Relaxed structures from a DFT study of an adlayer of atomic Cl on Si-terminated HfSi(210) (axes b < c < a)

They can include metastable forms and reference structures, such as a clean host or a free molecule. Learned potentials proposed many of the starting structures, and made any amorphous part.

A slab (ClHf24Si24), relaxed in rev-vdW-DF2 with the first 20 atoms held:
49
Lattice="11.48 0 0 -4.7718 9.3161 0 0 0 22.5" pbc="T T F"
Si 0.788 1.233 6
Si 4.815 4.577 6
Si -1.598 5.891 6
Si 2.429 9.235 6
Hf 9.566 1.217 6.156
Hf 3.223 2.393 6.156
Hf 7.18 5.875 6.156
Hf 0.837 7.051 6.156
Hf 6.514 2.595 6.669
Hf 0.172 3.771 6.669
Hf 4.129 7.253 6.669
Hf -2.214 8.428 6.669
Si 4.923 0.411 6.825
Si 8.95 3.754 6.825
Si 2.537 5.069 6.825
Si 6.564 8.412 6.825
Si 2.329 3.303 8.543
Si 7.395 4.618 8.543
Si -0.057 7.961 8.543
Si 5.009 9.276 8.543
Hf 2.303 9.274 8.74
Hf 0.744 1.11 8.755
Hf 4.692 4.608 8.766
Hf -1.647 5.771 8.759
Hf 4.031 1.34 9.229
Hf 9.18 2.481 9.242
Hf 1.644 6.005 9.234
Si 0.078 3.765 9.345
Hf 6.795 7.141 9.254
Si -2.308 8.417 9.348
Si 6.465 2.518 9.428
Si 4.073 7.187 9.358
Hf 2.248 3.35 11.173
Hf 7.38 4.541 11.193
Hf -0.15 8.006 11.176
Hf 5.008 9.197 11.188
Si -0.136 2.092 11.342
Si 2.566 7.983 11.305
Si 4.961 3.326 11.368
Si -2.53 6.742 11.366
Hf 1.584 0.093 11.619
Hf -0.784 4.758 11.623
Hf 4.362 5.905 11.629
Hf 6.737 1.218 11.932
Si 3.941 1.222 12.017
Si 9.083 2.573 12.024
Si 1.613 5.875 12.053
Si 6.66 7.201 12.067
Cl 6.772 1.002 14.29

A slab (ClHf24Si24), relaxed in rev-vdW-DF2 with the first 20 atoms held:
49
Lattice="11.48 0 0 -4.7718 9.3161 0 0 0 22.5" pbc="T T F"
Si 0.788 1.233 6
Si 4.815 4.577 6
Si -1.598 5.891 6
Si 2.429 9.235 6
Hf 9.566 1.217 6.156
Hf 3.223 2.393 6.156
Hf 7.18 5.875 6.156
Hf 0.837 7.051 6.156
Hf 6.514 2.595 6.669
Hf 0.172 3.771 6.669
Hf 4.129 7.253 6.669
Hf -2.214 8.428 6.669
Si 4.923 0.411 6.825
Si 8.95 3.754 6.825
Si 2.537 5.069 6.825
Si 6.564 8.412 6.825
Si 2.329 3.303 8.543
Si 7.395 4.618 8.543
Si -0.057 7.961 8.543
Si 5.009 9.276 8.543
Hf 2.304 9.287 8.739
Hf 0.726 1.115 8.775
Hf 4.687 4.606 8.758
Hf -1.651 5.779 8.754
Hf 4.03 1.335 9.244
Hf 9.174 2.483 9.243
Hf 1.643 5.989 9.216
Hf 6.794 7.146 9.249
Si 0.073 3.766 9.341
Si 4.07 7.187 9.338
Si 6.46 2.525 9.408
Si -2.317 8.426 9.35
Hf 2.237 3.339 11.182
Hf 7.332 4.581 11.179
Si 2.52 7.91 11.175
Hf -0.162 8.001 11.172
Hf 4.932 9.203 11.267
Si -0.159 2.099 11.405
Si 4.951 3.317 11.382
Si -2.552 6.758 11.357
Hf 1.584 0.101 11.627
Hf -0.775 4.794 11.605
Hf 4.352 5.903 11.613
Hf 6.79 1.206 11.777
Si 9.062 2.73 11.945
Si 3.995 1.196 12.063
Si 1.621 5.858 12.054
Si 6.63 7.231 12.064
Cl 8.245 0.258 13.641

A slab (Cl4Hf24Si24), relaxed in rev-vdW-DF2 with the first 20 atoms held:
52
Lattice="11.48 0 0 -4.7718 9.3161 0 0 0 22.5" pbc="T T F"
Si 0.788 1.233 6
Si 4.815 4.577 6
Si -1.598 5.891 6
Si 2.429 9.235 6
Hf 9.566 1.217 6.156
Hf 3.223 2.393 6.156
Hf 7.18 5.875 6.156
Hf 0.837 7.051 6.156
Hf 6.514 2.595 6.669
Hf 0.172 3.771 6.669
Hf 4.129 7.253 6.669
Hf -2.214 8.428 6.669
Si 4.923 0.411 6.825
Si 8.95 3.754 6.825
Si 2.537 5.069 6.825
Si 6.564 8.412 6.825
Si 2.329 3.303 8.543
Si 7.395 4.618 8.543
Si -0.057 7.961 8.543
Si 5.009 9.276 8.543
Hf 0.74 1.134 8.746
Hf 4.702 4.609 8.738
Hf -1.646 5.792 8.746
Hf 2.316 9.268 8.738
Hf 4.038 1.364 9.216
Hf 9.202 2.481 9.223
Hf 1.653 6.022 9.216
Hf 6.816 7.139 9.223
Si 6.483 2.518 9.413
Si 0.082 3.801 9.412
Si 4.097 7.176 9.413
Si -2.304 8.459 9.412
Hf 2.278 3.394 11.179
Hf 7.43 4.543 11.18
Hf -0.108 8.052 11.179
Hf 5.044 9.201 11.18
Si -0.108 2.115 11.301
Si 4.997 3.345 11.297
Si -2.494 6.773 11.301
Si 2.611 8.004 11.297
Hf 1.579 0.115 11.938
Hf 6.751 1.228 11.936
Hf -0.807 4.773 11.939
Hf 4.365 5.886 11.936
Si 3.988 1.289 11.974
Si 9.108 2.501 11.977
Si 1.602 5.947 11.974
Si 6.722 7.159 11.977
Cl 1.434 0.267 14.274
Cl 6.777 1.019 14.272
Cl -0.952 4.926 14.274
Cl 4.391 5.678 14.272

A slab (Cl4Hf24Si24), relaxed in rev-vdW-DF2 with the first 20 atoms held:
52
Lattice="11.48 0 0 -4.7718 9.3161 0 0 0 22.5" pbc="T T F"
Si 0.788 1.233 6
Si 4.815 4.577 6
Si -1.598 5.891 6
Si 2.429 9.235 6
Hf 9.566 1.217 6.156
Hf 3.223 2.393 6.156
Hf 7.18 5.875 6.156
Hf 0.837 7.051 6.156
Hf 6.514 2.595 6.669
Hf 0.172 3.771 6.669
Hf 4.129 7.253 6.669
Hf -2.214 8.428 6.669
Si 4.923 0.411 6.825
Si 8.95 3.754 6.825
Si 2.537 5.069 6.825
Si 6.564 8.412 6.825
Si 2.329 3.303 8.543
Si 7.395 4.618 8.543
Si -0.057 7.961 8.543
Si 5.009 9.276 8.543
Hf 4.701 4.606 8.715
Hf -1.65 5.792 8.746
Hf 2.31 9.271 8.741
Hf 0.732 1.133 8.754
Hf 4.043 1.375 9.202
Hf 9.194 2.482 9.236
Hf 1.644 6.007 9.191
Hf 6.825 7.147 9.228
Si 6.479 2.521 9.387
Si 0.065 3.798 9.412
Si 4.104 7.156 9.387
Si -2.293 8.468 9.425
Hf 2.253 3.412 11.162
Hf 7.433 4.545 11.182
Si 2.67 7.937 11.192
Hf 5.041 9.194 11.178
Si -0.128 2.113 11.313
Si 4.997 3.353 11.281
Si -2.487 6.78 11.306
Hf -0.08 8.081 11.267
Hf 6.718 1.182 11.741
Si 3.901 1.371 11.903
Hf -0.813 4.766 11.942
Si 1.615 5.928 11.948
Hf 4.364 5.874 11.935
Hf 1.565 0.11 11.961
Si 9.043 2.469 12.025
Si 6.715 7.154 11.98
Cl 1.104 9.076 13.637
Cl 1.437 0.25 14.297
Cl -0.925 4.926 14.279
Cl 4.394 5.656 14.275

A slab (Cl4Hf24Si24), relaxed in rev-vdW-DF2 with the first 20 atoms held:
52
Lattice="11.48 0 0 -4.7718 9.3161 0 0 0 22.5" pbc="T T F"
Si 0.788 1.233 6
Si 4.815 4.577 6
Si -1.598 5.891 6
Si 2.429 9.235 6
Hf 9.566 1.217 6.156
Hf 3.223 2.393 6.156
Hf 7.18 5.875 6.156
Hf 0.837 7.051 6.156
Hf 6.514 2.595 6.669
Hf 0.172 3.771 6.669
Hf 4.129 7.253 6.669
Hf -2.214 8.428 6.669
Si 4.923 0.411 6.825
Si 8.95 3.754 6.825
Si 2.537 5.069 6.825
Si 6.564 8.412 6.825
Si 2.329 3.303 8.543
Si 7.395 4.618 8.543
Si -0.057 7.961 8.543
Si 5.009 9.276 8.543
Hf 4.699 4.606 8.734
Hf -1.647 5.798 8.743
Hf 2.319 9.285 8.737
Hf 0.722 1.137 8.766
Hf 4.035 1.357 9.237
Hf 9.189 2.478 9.208
Hf 1.643 6 9.197
Hf 6.809 7.144 9.211
Si 6.473 2.524 9.395
Si 0.075 3.794 9.412
Si 4.094 7.169 9.382
Si -2.316 8.464 9.411
Hf 2.261 3.377 11.189
Hf 7.374 4.589 11.173
Si 2.553 7.92 11.157
Hf -0.125 8.044 11.176
Si 4.982 3.339 11.317
Si -2.521 6.787 11.296
Hf 4.962 9.205 11.253
Si -0.137 2.117 11.35
Hf 6.801 1.212 11.756
Hf 1.579 0.128 11.931
Si 9.069 2.679 11.877
Hf -0.807 4.814 11.921
Hf 4.344 5.892 11.92
Si 4.052 1.26 12.031
Si 1.599 5.926 11.971
Si 6.683 7.193 11.967
Cl 8.335 0.255 13.572
Cl 1.452 0.257 14.273
Cl -0.928 4.966 14.265
Cl 4.356 5.719 14.264

A slab (Cl4Hf24Si24), relaxed in rev-vdW-DF2 with the first 20 atoms held:
52
Lattice="11.48 0 0 -4.7718 9.3161 0 0 0 22.5" pbc="T T F"
Si 0.788 1.233 6
Si 4.815 4.577 6
Si -1.598 5.891 6
Si 2.429 9.235 6
Hf 9.566 1.217 6.156
Hf 3.223 2.393 6.156
Hf 7.18 5.875 6.156
Hf 0.837 7.051 6.156
Hf 6.514 2.595 6.669
Hf 0.172 3.771 6.669
Hf 4.129 7.253 6.669
Hf -2.214 8.428 6.669
Si 4.923 0.411 6.825
Si 8.95 3.754 6.825
Si 2.537 5.069 6.825
Si 6.564 8.412 6.825
Si 2.329 3.303 8.543
Si 7.395 4.618 8.543
Si -0.057 7.961 8.543
Si 5.009 9.276 8.543
Hf 0.742 1.123 8.732
Hf 4.699 4.64 8.697
Hf -1.648 5.78 8.754
Hf 2.313 9.278 8.763
Hf 4.029 1.351 9.207
Hf 9.202 2.478 9.239
Hf 1.647 6.018 9.214
Hf 6.809 7.14 9.212
Si 6.472 2.518 9.367
Si 0.079 3.792 9.403
Si 4.084 7.185 9.411
Si -2.308 8.447 9.407
Si 4.895 3.353 11.123
Hf 2.249 3.411 11.18
Hf -0.115 8.059 11.182
Hf 5.042 9.188 11.177
Si -0.052 2.071 11.259
Hf 7.399 4.506 11.284
Si -2.505 6.743 11.294
Si 2.596 8.035 11.348
Hf 6.768 1.325 11.717
Hf 1.612 0.086 11.934
Hf -0.807 4.741 11.931
Hf 4.34 5.882 11.919
Si 4.031 1.299 12.003
Si 9.237 2.423 11.989
Si 1.58 5.959 11.971
Si 6.702 7.146 11.972
Cl 6.894 3.152 13.544
Cl 1.476 0.196 14.275
Cl -0.974 4.871 14.272
Cl 4.307 5.677 14.258

A slab (Cl6Hf24Si24), relaxed in rev-vdW-DF2 with the first 20 atoms held:
54
Lattice="11.48 0 0 -4.7718 9.3161 0 0 0 22.5" pbc="T T F"
Si 0.788 1.233 6
Si 4.815 4.577 6
Si -1.598 5.891 6
Si 2.429 9.235 6
Hf 9.566 1.217 6.156
Hf 3.223 2.393 6.156
Hf 7.18 5.875 6.156
Hf 0.837 7.051 6.156
Hf 6.514 2.595 6.669
Hf 0.172 3.771 6.669
Hf 4.129 7.253 6.669
Hf -2.214 8.428 6.669
Si 4.923 0.411 6.825
Si 8.95 3.754 6.825
Si 2.537 5.069 6.825
Si 6.564 8.412 6.825
Si 2.329 3.303 8.543
Si 7.395 4.618 8.543
Si -0.057 7.961 8.543
Si 5.009 9.276 8.543
Hf 0.735 1.13 8.739
Hf 4.702 4.636 8.68
Hf -1.651 5.791 8.751
Hf 2.306 9.287 8.758
Hf 4.037 1.37 9.188
Hf 9.19 2.449 9.208
Hf 1.645 6.008 9.184
Hf 6.827 7.148 9.214
Si 6.479 2.515 9.408
Si 0.055 3.796 9.409
Si 4.103 7.173 9.38
Si -2.297 8.466 9.415
Si 4.896 3.39 11.109
Hf 2.246 3.459 11.152
Si 2.649 7.956 11.164
Hf 5.056 9.177 11.184
Si -0.04 2.111 11.276
Hf 7.365 4.547 11.317
Si -2.502 6.78 11.291
Hf -0.09 8.11 11.28
Hf 6.741 1.289 11.848
Hf 1.597 0.112 11.942
Si 3.915 1.434 11.911
Si 9.198 2.661 11.868
Hf -0.762 4.832 11.932
Hf 4.354 5.913 11.927
Si 1.63 5.959 11.945
Si 6.704 7.183 11.97
Cl 8.948 0.902 13.432
Cl 6.742 3.329 13.575
Cl 0.934 8.992 13.603
Cl 1.486 0.213 14.283
Cl -0.919 4.918 14.274
Cl 4.287 5.907 14.272

A slab (Cl6Hf24Si24), relaxed in rev-vdW-DF2 with the first 20 atoms held:
54
Lattice="11.48 0 0 -4.7718 9.3161 0 0 0 22.5" pbc="T T F"
Si 0.788 1.233 6
Si 4.815 4.577 6
Si -1.598 5.891 6
Si 2.429 9.235 6
Hf 9.566 1.217 6.156
Hf 3.223 2.393 6.156
Hf 7.18 5.875 6.156
Hf 0.837 7.051 6.156
Hf 6.514 2.595 6.669
Hf 0.172 3.771 6.669
Hf 4.129 7.253 6.669
Hf -2.214 8.428 6.669
Si 4.923 0.411 6.825
Si 8.95 3.754 6.825
Si 2.537 5.069 6.825
Si 6.564 8.412 6.825
Si 2.329 3.303 8.543
Si 7.395 4.618 8.543
Si -0.057 7.961 8.543
Si 5.009 9.276 8.543
Hf 0.74 1.121 8.739
Hf 4.69 4.648 8.691
Hf -1.646 5.779 8.739
Hf 2.305 9.307 8.691
Hf 4.025 1.354 9.149
Hf 1.639 6.012 9.149
Hf 9.2 2.491 9.243
Hf 6.814 7.149 9.243
Si 6.475 2.511 9.376
Si 0.075 3.795 9.406
Si 4.089 7.169 9.376
Si -2.311 8.453 9.406
Si 4.939 3.338 11.039
Si 2.552 7.996 11.039
Si -0.061 2.077 11.256
Hf 2.257 3.478 11.261
Hf 7.396 4.515 11.313
Si -2.447 6.735 11.256
Hf -0.129 8.136 11.261
Hf 5.009 9.173 11.313
Hf 6.697 1.265 11.782
Hf 4.311 5.923 11.782
Hf 1.589 0.064 11.947
Si 3.906 1.391 11.865
Hf -0.797 4.722 11.946
Si 1.52 6.049 11.865
Si 9.197 2.414 11.992
Si 6.811 7.073 11.992
Cl 6.9 3.199 13.54
Cl 4.511 7.858 13.54
Cl 3.415 4.377 13.607
Cl 1.03 9.035 13.607
Cl 1.506 0.156 14.286
Cl -0.882 4.813 14.286

A slab (Cl6Hf24Si24), relaxed in rev-vdW-DF2 with the first 20 atoms held:
54
Lattice="11.48 0 0 -4.7718 9.3161 0 0 0 22.5" pbc="T T F"
Si 0.788 1.233 6
Si 4.815 4.577 6
Si -1.598 5.891 6
Si 2.429 9.235 6
Hf 9.566 1.217 6.156
Hf 3.223 2.393 6.156
Hf 7.18 5.875 6.156
Hf 0.837 7.051 6.156
Hf 6.514 2.595 6.669
Hf 0.172 3.771 6.669
Hf 4.129 7.253 6.669
Hf -2.214 8.428 6.669
Si 4.923 0.411 6.825
Si 8.95 3.754 6.825
Si 2.537 5.069 6.825
Si 6.564 8.412 6.825
Si 2.329 3.303 8.543
Si 7.395 4.618 8.543
Si -0.057 7.961 8.543
Si 5.009 9.276 8.543
Hf 0.755 1.111 8.678
Hf 4.696 4.633 8.692
Hf 2.3 9.287 8.741
Hf -1.641 5.767 8.77
Hf 4.057 1.365 9.181
Hf 9.206 2.474 9.217
Hf 1.637 6.009 9.192
Hf 6.8 7.15 9.197
Si 6.494 2.523 9.417
Si 0.074 3.792 9.387
Si 4.085 7.157 9.375
Si -2.303 8.461 9.389
Si -0.095 2 11.1
Si 4.906 3.373 11.11
Si -2.511 6.83 11.18
Si 2.662 7.997 11.165
Hf 5.057 9.134 11.151
Hf 2.213 3.411 11.281
Hf -0.094 8.089 11.276
Hf 7.47 4.5 11.521
Hf 6.733 1.267 11.801
Hf -0.782 4.719 11.804
Si 3.881 1.391 11.883
Hf 4.337 5.894 11.919
Si 1.619 6.053 11.948
Hf 1.573 0.068 11.953
Si 9.254 2.318 11.97
Si 6.7 7.155 11.968
Cl 0.9 3.72 13.54
Cl 6.694 3.068 13.609
Cl 0.942 9.021 13.596
Cl -2.367 5.174 13.689
Cl 1.515 0.108 14.293
Cl 4.294 5.741 14.26

A slab (Cl8Hf24Si24), relaxed in rev-vdW-DF2 with the first 20 atoms held:
56
Lattice="11.48 0 0 -4.7718 9.3161 0 0 0 22.5" pbc="T T F"
Si 0.788 1.233 6
Si 4.815 4.577 6
Si -1.598 5.891 6
Si 2.429 9.235 6
Hf 9.566 1.217 6.156
Hf 3.223 2.393 6.156
Hf 7.18 5.875 6.156
Hf 0.837 7.051 6.156
Hf 6.514 2.595 6.669
Hf 0.172 3.771 6.669
Hf 4.129 7.253 6.669
Hf -2.214 8.428 6.669
Si 4.923 0.411 6.825
Si 8.95 3.754 6.825
Si 2.537 5.069 6.825
Si 6.564 8.412 6.825
Si 2.329 3.303 8.543
Si 7.395 4.618 8.543
Si -0.057 7.961 8.543
Si 5.009 9.276 8.543
Hf 0.762 1.084 8.69
Hf 4.675 4.653 8.694
Hf -1.624 5.742 8.69
Hf 2.289 9.311 8.693
Hf 4.046 1.35 9.172
Hf 9.199 2.492 9.171
Hf 1.66 6.008 9.172
Hf 6.813 7.15 9.171
Si 6.481 2.513 9.369
Si 0.08 3.798 9.368
Si 4.095 7.171 9.369
Si -2.306 8.456 9.368
Si -0.108 2.058 11.015
Si 4.96 3.369 11.016
Si -2.494 6.716 11.015
Si 2.574 8.027 11.015
Hf 2.233 3.472 11.543
Hf -0.153 8.13 11.544
Hf 7.473 4.451 11.553
Hf 5.087 9.109 11.553
Hf 1.606 0.033 11.792
Hf 6.704 1.291 11.789
Hf -0.78 4.691 11.792
Hf 4.318 5.949 11.79
Si 3.932 1.474 11.892
Si 9.231 2.342 11.887
Si 1.546 6.132 11.892
Si 6.845 7 11.887
Cl 6.753 3.054 13.629
Cl 0.679 3.702 13.628
Cl 4.366 7.713 13.629
Cl -1.707 8.36 13.629
Cl -0.001 0.452 13.677
Cl 3.714 4.401 13.671
Cl -2.387 5.111 13.677
Cl 1.329 9.058 13.67

A slab (Cl8Hf24Si24), relaxed in rev-vdW-DF2 with the first 20 atoms held:
56
Lattice="11.48 0 0 -4.7718 9.3161 0 0 0 22.5" pbc="T T F"
Si 0.788 1.233 6
Si 4.815 4.577 6
Si -1.598 5.891 6
Si 2.429 9.235 6
Hf 9.566 1.217 6.156
Hf 3.223 2.393 6.156
Hf 7.18 5.875 6.156
Hf 0.837 7.051 6.156
Hf 6.514 2.595 6.669
Hf 0.172 3.771 6.669
Hf 4.129 7.253 6.669
Hf -2.214 8.428 6.669
Si 4.923 0.411 6.825
Si 8.95 3.754 6.825
Si 2.537 5.069 6.825
Si 6.564 8.412 6.825
Si 2.329 3.303 8.543
Si 7.395 4.618 8.543
Si -0.057 7.961 8.543
Si 5.009 9.276 8.543
Hf 0.759 1.1 8.685
Hf 4.699 4.623 8.709
Hf 2.311 9.271 8.739
Hf -1.639 5.774 8.751
Hf 4.05 1.363 9.177
Hf 9.207 2.475 9.158
Hf 1.618 6.025 9.182
Hf 6.819 7.152 9.183
Si 6.508 2.5 9.438
Si 0.069 3.811 9.368
Si 4.094 7.156 9.404
Si -2.3 8.473 9.415
Si -0.12 2.061 11.02
Si 4.912 3.316 11.103
Si -2.479 6.804 11.154
Si 2.657 8.037 11.206
Hf -0.086 8.067 11.171
Hf 2.241 3.313 11.307
Hf 5.078 9.134 11.282
Hf 7.477 4.486 11.48
Si 1.804 5.906 11.835
Si 9.234 2.417 11.858
Hf -0.735 4.722 11.853
Hf 4.431 5.878 11.919
Si 6.783 7.055 11.903
Si 4.021 1.283 11.961
Hf 6.785 1.256 11.995
Hf 1.569 0.037 12.06
Cl 0.388 6.727 13.401
Cl 10.9 0.186 13.59
Cl 6.468 3.35 13.567
Cl 0.97 3.49 13.571
Cl -2.423 5.072 13.673
Cl 7.193 0.203 14.107
Cl -2.248 8.918 14.217
Cl 4.214 6.048 14.25

A slab (Cl8Hf24Si24), relaxed in rev-vdW-DF2 with the first 20 atoms held:
56
Lattice="11.48 0 0 -4.7718 9.3161 0 0 0 22.5" pbc="T T F"
Si 0.788 1.233 6
Si 4.815 4.577 6
Si -1.598 5.891 6
Si 2.429 9.235 6
Hf 9.566 1.217 6.156
Hf 3.223 2.393 6.156
Hf 7.18 5.875 6.156
Hf 0.837 7.051 6.156
Hf 6.514 2.595 6.669
Hf 0.172 3.771 6.669
Hf 4.129 7.253 6.669
Hf -2.214 8.428 6.669
Si 4.923 0.411 6.825
Si 8.95 3.754 6.825
Si 2.537 5.069 6.825
Si 6.564 8.412 6.825
Si 2.329 3.303 8.543
Si 7.395 4.618 8.543
Si -0.057 7.961 8.543
Si 5.009 9.276 8.543
Hf 0.762 1.084 8.69
Hf 4.675 4.653 8.693
Hf -1.625 5.743 8.69
Hf 2.289 9.31 8.694
Hf 4.045 1.35 9.172
Hf 9.2 2.493 9.169
Hf 1.66 6.008 9.17
Hf 6.813 7.15 9.171
Si 6.48 2.512 9.369
Si 0.079 3.798 9.368
Si 4.094 7.17 9.369
Si -2.307 8.456 9.368
Si -0.107 2.058 11.014
Si 4.961 3.37 11.015
Si -2.493 6.716 11.016
Si 2.574 8.028 11.014
Hf 2.233 3.472 11.544
Hf -0.152 8.13 11.544
Hf 7.474 4.45 11.551
Hf 5.087 9.108 11.553
Hf 1.606 0.033 11.792
Hf 6.704 1.291 11.789
Hf -0.781 4.691 11.791
Hf 4.318 5.948 11.789
Si 3.932 1.475 11.89
Si 9.232 2.342 11.886
Si 1.547 6.132 11.89
Si 6.845 6.999 11.887
Cl 6.751 3.053 13.627
Cl 0.68 3.702 13.629
Cl 4.365 7.712 13.628
Cl -1.708 8.36 13.629
Cl -0.002 0.451 13.676
Cl 3.719 4.398 13.669
Cl -2.388 5.11 13.676
Cl 1.329 9.056 13.669

A slab (Cl10Hf24Si24), relaxed in rev-vdW-DF2 with the first 20 atoms held:
58
Lattice="11.48 0 0 -4.7718 9.3161 0 0 0 22.5" pbc="T T F"
Si 0.788 1.233 6
Si 4.815 4.577 6
Si -1.598 5.891 6
Si 2.429 9.235 6
Hf 9.566 1.217 6.156
Hf 3.223 2.393 6.156
Hf 7.18 5.875 6.156
Hf 0.837 7.051 6.156
Hf 6.514 2.595 6.669
Hf 0.172 3.771 6.669
Hf 4.129 7.253 6.669
Hf -2.214 8.428 6.669
Si 4.923 0.411 6.825
Si 8.95 3.754 6.825
Si 2.537 5.069 6.825
Si 6.564 8.412 6.825
Si 2.329 3.303 8.543
Si 7.395 4.618 8.543
Si -0.057 7.961 8.543
Si 5.009 9.276 8.543
Hf 0.778 1.094 8.684
Hf 4.683 4.653 8.715
Hf -1.611 5.752 8.694
Hf 2.298 9.288 8.697
Hf 4.037 1.311 9.191
Hf 9.22 2.483 9.154
Hf 6.798 7.148 9.164
Hf 1.67 6.018 9.261
Si 6.494 2.466 9.383
Si 0.106 3.812 9.415
Si 4.083 7.199 9.405
Si -2.332 8.443 9.367
Si -0.15 1.97 11.015
Si 4.933 3.317 11.002
Si -2.507 6.667 11.052
Hf -0.197 8.102 11.209
Si 2.575 8.128 11.182
Hf 7.389 4.497 11.309
Hf 2.215 3.446 11.457
Hf 1.55 0.008 11.805
Si 9.244 2.531 11.815
Hf 4.355 5.926 11.778
Si 6.824 7.031 11.864
Si 3.91 1.407 12.015
Hf 6.775 1.373 11.957
Hf -0.775 4.708 11.96
Hf 5.04 9.153 12.109
Si 1.526 6.259 12.178
Cl 3.705 4.274 13.537
Cl -1.595 8.331 13.463
Cl 0.781 3.502 13.572
Cl 6.97 3.663 13.573
Cl 0.131 0.421 13.9
Cl 5.044 1.315 13.914
Cl 4.787 7.236 13.886
Cl 8.157 0.619 13.965
Cl -1.749 5.314 14.062
Cl 1.532 6.715 14.247

A slab (Cl10Hf24Si24), relaxed in rev-vdW-DF2 with the first 20 atoms held:
58
Lattice="11.48 0 0 -4.7718 9.3161 0 0 0 22.5" pbc="T T F"
Si 0.788 1.233 6
Si 4.815 4.577 6
Si -1.598 5.891 6
Si 2.429 9.235 6
Hf 9.566 1.217 6.156
Hf 3.223 2.393 6.156
Hf 7.18 5.875 6.156
Hf 0.837 7.051 6.156
Hf 6.514 2.595 6.669
Hf 0.172 3.771 6.669
Hf 4.129 7.253 6.669
Hf -2.214 8.428 6.669
Si 4.923 0.411 6.825
Si 8.95 3.754 6.825
Si 2.537 5.069 6.825
Si 6.564 8.412 6.825
Si 2.329 3.303 8.543
Si 7.395 4.618 8.543
Si -0.057 7.961 8.543
Si 5.009 9.276 8.543
Hf 0.767 1.102 8.694
Hf 4.689 4.664 8.7
Hf -1.607 5.757 8.706
Hf 2.309 9.289 8.699
Hf 4.03 1.332 9.177
Hf 9.202 2.46 9.154
Hf 6.804 7.143 9.179
Hf 1.663 6.012 9.266
Si 6.49 2.485 9.383
Si 0.102 3.8 9.424
Si 4.08 7.199 9.392
Si -2.323 8.457 9.383
Si 4.979 3.331 10.987
Si -2.493 6.725 11.048
Si -0.037 2.011 11.079
Hf -0.15 8.111 11.201
Si 2.535 8.148 11.15
Hf 7.389 4.572 11.309
Hf 5.066 9.155 11.356
Hf 2.304 3.448 11.469
Hf 4.392 5.917 11.721
Si 9.281 2.685 11.771
Si 4.025 1.419 11.928
Hf -0.708 4.824 11.889
Si 6.86 7.111 11.946
Hf 1.638 0.058 11.971
Hf 6.735 1.374 12.066
Si 1.589 6.309 12.238
Cl 9.14 1.32 13.464
Cl 0.817 3.578 13.53
Cl 6.909 3.592 13.546
Cl -1.28 8.402 13.464
Cl 3.801 4.336 13.555
Cl 4.723 7.611 13.558
Cl -1.792 5.329 13.98
Cl 0.73 0.432 14.171
Cl 6.195 0.548 14.25
Cl 1.661 6.607 14.322

A slab (Cl10Hf24Si24), relaxed in rev-vdW-DF2 with the first 20 atoms held:
58
Lattice="11.48 0 0 -4.7718 9.3161 0 0 0 22.5" pbc="T T F"
Si 0.788 1.233 6
Si 4.815 4.577 6
Si -1.598 5.891 6
Si 2.429 9.235 6
Hf 9.566 1.217 6.156
Hf 3.223 2.393 6.156
Hf 7.18 5.875 6.156
Hf 0.837 7.051 6.156
Hf 6.514 2.595 6.669
Hf 0.172 3.771 6.669
Hf 4.129 7.253 6.669
Hf -2.214 8.428 6.669
Si 4.923 0.411 6.825
Si 8.95 3.754 6.825
Si 2.537 5.069 6.825
Si 6.564 8.412 6.825
Si 2.329 3.303 8.543
Si 7.395 4.618 8.543
Si -0.057 7.961 8.543
Si 5.009 9.276 8.543
Hf 0.787 1.078 8.703
Hf 4.695 4.629 8.674
Hf -1.612 5.729 8.687
Hf 2.301 9.281 8.732
Hf 4.022 1.346 9.18
Hf 9.216 2.479 9.156
Hf 1.639 6.03 9.162
Hf 6.814 7.134 9.17
Si 0.09 3.782 9.361
Si 4.114 7.159 9.406
Si -2.292 8.423 9.369
Si 6.527 2.505 9.462
Si -0.123 2.033 11.019
Si 4.983 3.426 11.031
Si -2.499 6.663 11.018
Si 2.647 8.085 11.159
Hf 2.242 3.325 11.323
Hf -0.109 7.938 11.327
Hf 7.511 4.422 11.449
Hf 5.172 9.071 11.498
Hf 1.686 0.061 11.783
Si 4.76 1.224 11.753
Si 9.204 2.327 11.831
Hf -0.717 4.707 11.815
Si 1.889 5.889 11.79
Hf 4.499 5.883 11.873
Si 6.876 7.037 11.931
Hf 7.134 0.924 13.119
Cl 3.165 1.94 13.27
Cl 0.713 6.592 13.479
Cl -1.605 8.316 13.484
Cl 0.765 3.599 13.556
Cl 0.127 0.401 13.677
Cl -2.331 5.029 13.673
Cl 6.697 3.248 13.751
Cl 4.034 8.656 13.906
Cl 4.263 5.388 14.182
Cl 5.986 0.37 15.097
